Relaxed structures: P21/c LaTaO4(001) on P4/nmm BiOF(001)

2 cells of LaTaO4(001) on 6 of BiOF(001), with [100] along [100]; the film is strained by +0.6% and −2.1% in the plane and +0.9% along its normal. The learned potential PET-MAD placed the film on the substrate, for up to three pairs of terminations. DFT then relaxed up to 6 Å on each side of the interface, with the rest of the substrate held and the rest of the film rigid, and the same atoms of each slab alone.

The interface (36 Bi, 36 F, 20 La, 116 O and 20 Ta atoms), relaxed in r2SCAN+rVV10:
228
Lattice="7.4578 0 0 0 11.1867 0 0 0 50.4" pbc="T T F"
F 2.001 0.173 6.901
F 5.73 0.173 6.901
F 2.001 3.902 6.901
F 5.73 3.902 6.901
F 2.001 7.631 6.901
F 5.73 7.631 6.901
Bi 3.627 1.746 7.725
Bi 7.356 1.746 7.725
Bi 3.627 5.475 7.725
Bi 7.356 5.475 7.725
Bi 3.627 9.204 7.725
Bi 7.356 9.204 7.725
O 1.844 1.847 9.033
O 5.573 1.847 9.033
O 3.713 3.707 9.032
O 7.442 3.707 9.032
O 1.844 5.576 9.033
O 5.573 5.576 9.033
O 3.713 7.436 9.032
O 7.442 7.436 9.032
O 1.844 9.305 9.033
O 5.573 9.305 9.033
O 3.713 11.164 9.032
O 7.442 11.164 9.032
Bi 1.819 3.669 10.321
Bi 5.548 3.669 10.321
Bi 1.819 7.398 10.321
Bi 5.548 7.398 10.321
Bi 1.819 11.127 10.321
Bi 5.548 11.127 10.321
F 0.049 1.937 11.194
F 3.778 1.937 11.194
F 0.049 5.666 11.194
F 3.778 5.666 11.194
F 0.049 9.395 11.194
F 3.778 9.395 11.194
F 1.864 0 13.074
F 5.593 0 13.074
F 1.864 3.729 13.074
F 5.593 3.729 13.074
F 1.864 7.458 13.074
F 5.593 7.458 13.074
Bi 0 1.864 13.924
Bi 3.729 1.864 13.924
Bi 0 5.593 13.924
Bi 3.729 5.593 13.924
Bi 0 9.322 13.924
Bi 3.729 9.322 13.924
O 0 0 15.221
O 3.729 0 15.221
O 1.864 1.864 15.221
O 5.593 1.864 15.221
O 0 3.729 15.221
O 3.729 3.729 15.221
O 1.864 5.593 15.221
O 5.593 5.593 15.221
O 0 7.458 15.221
O 3.729 7.458 15.221
O 1.864 9.322 15.221
O 5.593 9.322 15.221
Bi 1.864 0 16.519
Bi 5.593 0 16.519
Bi 1.864 3.729 16.519
Bi 5.593 3.729 16.519
Bi 1.864 7.458 16.519
Bi 5.593 7.458 16.519
F 0 1.864 17.369
F 3.729 1.864 17.369
F 0 5.593 17.369
F 3.729 5.593 17.369
F 0 9.322 17.369
F 3.729 9.322 17.369
F 1.937 3.64 19.212
F 5.556 3.655 19.206
F 1.942 0.099 19.297
F 1.829 7.441 19.251
F 5.658 7.576 19.276
F 5.491 11.179 19.297
Bi 3.714 1.83 20.061
Bi 0.02 1.871 20.103
Bi 3.715 5.607 20.056
Bi 7.457 5.649 20.051
Bi 7.389 9.264 20.235
Bi 3.729 9.372 20.194
O 3.748 3.739 21.314
O 7.456 3.743 21.266
O 1.866 5.585 21.331
O 5.593 5.587 21.315
O 5.583 1.842 21.435
O 1.892 1.878 21.402
O 0.037 7.417 21.422
O 3.664 7.466 21.404
O 0.009 0.045 21.494
O 3.679 0.025 21.547
O 5.545 9.36 21.453
O 1.878 9.349 21.58
Bi 5.569 3.77 22.559
Bi 1.866 3.788 22.651
Bi 1.881 7.383 22.694
Bi 5.634 0.044 22.773
Bi 1.815 0.064 22.754
Bi 5.466 7.274 22.879
F 0.174 2.125 23.338
F 3.852 5.686 23.342
F 7.35 9.414 23.389
F 0.009 5.138 23.506
F 3.786 8.612 24.073
F 3.734 2.635 24.178
O 6.136 0.879 25.129
O 5.997 6.814 25.139
La 7.278 3.17 25.546
O 2.032 4.537 25.553
O 2.08 10.212 25.607
La 7.321 8.863 25.675
O 1.801 7.616 25.817
O 1.741 2.007 25.949
O 4.918 4.286 26.09
Ta 3.227 3.258 26.209
Ta 3.241 8.876 26.249
O 4.96 9.806 26.222
Ta 5.643 0.461 26.909
O 4.028 1.493 26.937
Ta 5.617 6.073 26.878
O 3.986 7.094 27.001
O 7.163 4.808 27.208
O 7.212 10.42 27.337
O 6.832 1.878 27.48
O 6.882 7.415 27.512
La 1.722 0.458 27.723
La 1.673 6.023 27.651
O 2.915 3.814 28.032
O 2.876 9.405 28.046
O 5.217 0.059 28.923
O 5.239 5.67 28.903
La 6.442 3.469 29.231
La 6.427 9.047 29.254
O 1.377 1.975 29.542
O 1.407 7.536 29.534
O 0.973 4.638 29.748
O 0.966 10.207 29.801
Ta 2.506 3.418 30.049
O 4.177 2.43 30.086
O 4.185 8.026 30.104
Ta 2.495 8.994 30.064
O 3.247 5.18 30.733
O 3.247 10.774 30.733
Ta 4.902 0.622 30.791
Ta 4.902 6.216 30.791
O 6.452 1.85 31.045
O 6.452 7.444 31.045
O 6.067 4.792 31.268
O 6.067 10.385 31.268
La 0.938 0.628 31.602
La 0.938 6.222 31.602
O 2.142 2.882 31.93
O 2.142 8.475 31.93
O 4.51 0.982 32.738
O 4.51 6.576 32.738
La 5.712 3.231 33.062
La 5.712 8.824 33.062
O 0.573 4.66 33.396
O 0.573 10.253 33.396
O 0.198 2.006 33.614
O 0.198 7.599 33.614
Ta 1.747 3.24 33.867
O 3.398 4.276 33.936
Ta 1.747 8.834 33.867
O 3.398 9.87 33.936
Ta 4.13 0.458 34.646
O 2.472 1.465 34.585
Ta 4.13 6.051 34.646
O 2.472 7.058 34.585
O 5.678 4.813 34.902
O 5.678 10.406 34.902
O 5.327 1.867 35.126
O 5.327 7.461 35.126
La 0.17 0.418 35.46
La 0.17 6.011 35.46
O 1.395 3.786 35.785
O 1.395 9.38 35.785
O 3.737 0.079 36.59
O 3.737 5.673 36.59
La 4.961 3.445 36.912
La 4.961 9.038 36.912
O 7.281 1.989 37.252
O 7.281 7.583 37.252
O 6.909 4.638 37.471
O 6.909 10.231 37.471
Ta 1.009 3.409 37.722
Ta 1.009 9.002 37.722
O 2.666 2.399 37.791
O 2.666 7.993 37.791
Ta 3.401 0.621 38.425
O 1.731 5.23 38.42
Ta 3.401 6.214 38.425
O 1.731 10.824 38.42
O 4.94 1.84 38.756
O 4.94 7.434 38.756
O 4.517 4.787 38.996
O 4.517 10.38 38.996
La 6.934 0.666 39.3
La 6.934 6.26 39.3
O 0.615 2.897 39.588
O 0.615 8.49 39.588
O 2.942 1.117 40.389
O 2.942 6.71 40.389
La 4.291 3.255 40.858
La 4.291 8.848 40.858
O 6.498 4.676 41.108
O 6.498 10.269 41.108
O 6.227 1.958 41.347
O 6.227 7.551 41.347
O 1.89 4.289 41.568
O 1.89 9.883 41.568
Ta 0.255 3.278 41.736
Ta 0.255 8.871 41.736
Ta 2.691 0.526 42.134
Ta 2.691 6.12 42.134
O 1.005 1.38 42.521
O 1.005 6.973 42.521
O 4.117 4.868 42.612
O 4.117 10.462 42.612
O 3.846 1.795 42.855
O 3.846 7.388 42.855
La 6.073 0.382 43.066
La 6.073 5.975 43.066
O 7.215 3.835 43.422
O 7.215 9.428 43.422

The strained slab of P21/c LaTaO4(001) alone (20 La, 80 O and 20 Ta atoms), relaxed in r2SCAN+rVV10:
120
Lattice="7.4578 0 0 0 11.1867 0 0 0 32" pbc="T T F"
O 6.119 1.066 6.841
O 6.119 6.659 6.841
La 7.292 3.163 7.205
La 7.293 8.756 7.205
O 2.039 4.579 7.41
O 2.039 10.172 7.411
O 1.781 2.056 7.634
O 1.782 7.65 7.633
O 4.889 4.182 7.741
O 4.888 9.776 7.74
Ta 3.208 3.315 8.127
Ta 3.208 8.908 8.127
Ta 5.637 0.481 8.527
Ta 5.637 6.074 8.527
O 3.998 1.492 8.705
O 3.999 7.086 8.705
O 7.118 4.754 8.914
O 7.117 10.347 8.914
O 6.856 1.86 9.17
O 6.856 7.453 9.17
La 1.61 0.447 9.402
La 1.61 6.04 9.402
O 2.958 3.907 9.869
O 2.958 9.5 9.869
O 5.265 0.092 10.664
O 5.266 5.686 10.664
La 6.412 3.458 10.96
La 6.411 9.051 10.96
O 1.384 1.972 11.258
O 1.384 7.565 11.258
O 0.948 4.626 11.5
O 0.948 10.219 11.5
Ta 2.487 3.41 11.838
Ta 2.487 9.003 11.838
O 4.163 2.438 11.855
O 4.163 8.031 11.855
Ta 4.894 0.616 12.535
O 3.238 5.173 12.477
Ta 4.894 6.209 12.535
O 3.238 10.767 12.477
O 6.443 1.843 12.789
O 6.443 7.437 12.789
O 6.059 4.785 13.012
O 6.059 10.378 13.012
La 0.929 0.622 13.346
La 0.929 6.215 13.346
O 2.133 2.875 13.674
O 2.133 8.468 13.674
O 4.501 0.976 14.482
O 4.501 6.569 14.482
La 5.703 3.224 14.806
La 5.703 8.817 14.806
O 0.564 4.653 15.14
O 0.564 10.246 15.14
O 0.189 1.999 15.358
O 0.189 7.592 15.358
Ta 1.738 3.233 15.611
Ta 1.738 8.827 15.611
O 3.389 4.269 15.68
O 3.389 9.863 15.68
O 2.464 1.458 16.329
O 2.464 7.051 16.329
Ta 4.121 0.451 16.39
Ta 4.121 6.045 16.39
O 5.67 4.806 16.646
O 5.67 10.399 16.646
O 5.318 1.86 16.87
O 5.318 7.454 16.87
La 0.161 0.411 17.204
La 0.161 6.004 17.204
O 1.387 3.779 17.529
O 1.387 9.373 17.529
O 3.729 0.072 18.334
O 3.729 5.666 18.334
La 4.953 3.438 18.656
La 4.953 9.031 18.656
O 7.272 1.982 18.996
O 7.272 7.576 18.996
O 6.901 4.631 19.215
O 6.901 10.224 19.215
O 2.658 2.392 19.535
Ta 1.001 3.402 19.466
O 2.658 7.986 19.535
Ta 1.001 8.995 19.466
Ta 3.392 0.614 20.169
O 1.723 5.223 20.164
Ta 3.392 6.207 20.169
O 1.723 10.817 20.164
O 4.932 1.833 20.5
O 4.932 7.427 20.5
O 4.508 4.78 20.74
O 4.508 10.373 20.74
La 6.926 0.659 21.044
La 6.926 6.253 21.044
O 0.606 2.89 21.331
O 0.606 8.483 21.331
O 2.934 1.11 22.133
O 2.934 6.703 22.133
La 4.282 3.248 22.602
La 4.282 8.841 22.602
O 6.49 4.669 22.852
O 6.49 10.262 22.852
O 6.218 1.951 23.09
O 6.218 7.544 23.09
O 1.881 4.282 23.312
O 1.881 9.876 23.312
Ta 0.246 3.271 23.48
Ta 0.246 8.864 23.48
Ta 2.683 0.519 23.878
Ta 2.683 6.113 23.878
O 0.996 1.373 24.265
O 0.996 6.966 24.265
O 4.108 4.861 24.356
O 4.108 10.455 24.356
O 3.837 1.788 24.599
O 3.837 7.381 24.599
La 6.064 0.375 24.81
La 6.064 5.968 24.81
O 7.207 3.828 25.166
O 7.207 9.422 25.166
